Relaxed surfaces of ZrGeO4 (I41/a)

Miller indices refer to the conventional cell with roughly a = 4.9 Å, c = 10.6 Å. A slab's termination, or an adsorbate's site, needn't be the most stable one. Unless it was free, the lattice is the bulk crystal's, which may come from another functional.

A (001) slab with H2O added as an adsorbate (Ge8H2O33Zr8), relaxed in r2SCAN with the first 32 atoms held:
51
Lattice="4.8724 4.8724 0 -4.8724 4.8724 0 0 0 24.674" pbc="T T F"
O 1.237 2.61 6.226
O -1.237 4.698 6.226
O 3.635 4.698 6.226
O 1.237 7.483 6.226
Ge 0 3.654 6.955
Ge 0 8.527 6.955
Zr -2.436 6.091 7.179
Zr 2.436 6.091 7.179
O -0.889 2.412 7.895
O -3.983 4.896 7.895
O 0.889 4.896 7.895
O -0.889 7.285 7.895
O 1.591 2.328 8.939
O -1.591 4.981 8.939
O 3.281 4.981 8.939
O 1.591 7.2 8.939
Zr 0 1.218 9.758
Ge -2.436 3.654 9.751
Ge 2.436 3.654 9.751
Zr 0 6.091 9.758
O -1.128 2.813 10.601
O -3.745 4.496 10.601
O 1.128 4.496 10.601
O -1.128 7.685 10.601
O 1.128 2.059 11.573
O -1.128 5.249 11.573
O 3.745 5.249 11.573
O 1.128 6.932 11.573
Zr 0 3.654 12.416
Ge -2.436 6.091 12.423
Ge 2.436 6.091 12.423
Zr 0 8.527 12.416
O -1.587 2.533 13.246
O -3.287 4.775 13.249
O -1.587 7.413 13.242
O 1.588 4.773 13.251
O -0.9 4.802 14.231
O 3.993 4.854 14.239
O 0.908 2.474 14.321
O 0.877 7.346 14.26
Zr -2.442 3.637 14.979
Zr 2.473 3.693 15.069
Ge 0.014 1.213 15.181
Ge -0.03 6.072 15.153
O 1.17 5.083 15.944
O -1.263 7.039 15.924
O -1.253 2.214 15.964
O -3.683 4.992 15.973
O 3.332 4.485 17.078
H 4.276 4.325 17.226
H 3.155 5.44 17.152

A (001) slab with NH3 added as an adsorbate (Ge8H3NO32Zr8), relaxed in r2SCAN with the first 32 atoms held:
52
Lattice="4.8724 4.8724 0 -4.8724 4.8724 0 0 0 24.674" pbc="T T F"
O 1.237 2.61 6.226
O -1.237 4.698 6.226
O 3.635 4.698 6.226
O 1.237 7.483 6.226
Ge 0 3.654 6.955
Ge 0 8.527 6.955
Zr -2.436 6.091 7.179
Zr 2.436 6.091 7.179
O -0.889 2.412 7.895
O -3.983 4.896 7.895
O 0.889 4.896 7.895
O -0.889 7.285 7.895
O 1.591 2.328 8.939
O -1.591 4.981 8.939
O 3.281 4.981 8.939
O 1.591 7.2 8.939
Zr 0 1.218 9.758
Ge -2.436 3.654 9.751
Ge 2.436 3.654 9.751
Zr 0 6.091 9.758
O -1.128 2.813 10.601
O -3.745 4.496 10.601
O 1.128 4.496 10.601
O -1.128 7.685 10.601
O 1.128 2.059 11.573
O -1.128 5.249 11.573
O 3.745 5.249 11.573
O 1.128 6.932 11.573
Zr 0 3.654 12.416
Ge -2.436 6.091 12.423
Ge 2.436 6.091 12.423
Zr 0 8.527 12.416
O -1.59 2.533 13.244
O -3.292 4.775 13.246
O -1.583 7.413 13.241
O 1.589 4.779 13.256
O -0.902 4.8 14.211
O 0.908 2.478 14.31
O 3.993 4.859 14.26
O 0.871 7.344 14.274
Zr -2.444 3.642 14.975
Zr 2.475 3.698 15.068
Ge -0.04 6.062 15.149
Ge 0.016 1.226 15.188
O -1.289 7.003 15.925
O -1.242 2.243 15.96
O -3.67 5.013 15.972
O 1.141 5.063 15.959
N 3.323 4.418 17.193
H 3.105 5.399 17.343
H -0.552 9.131 17.304
H 2.838 3.866 17.89
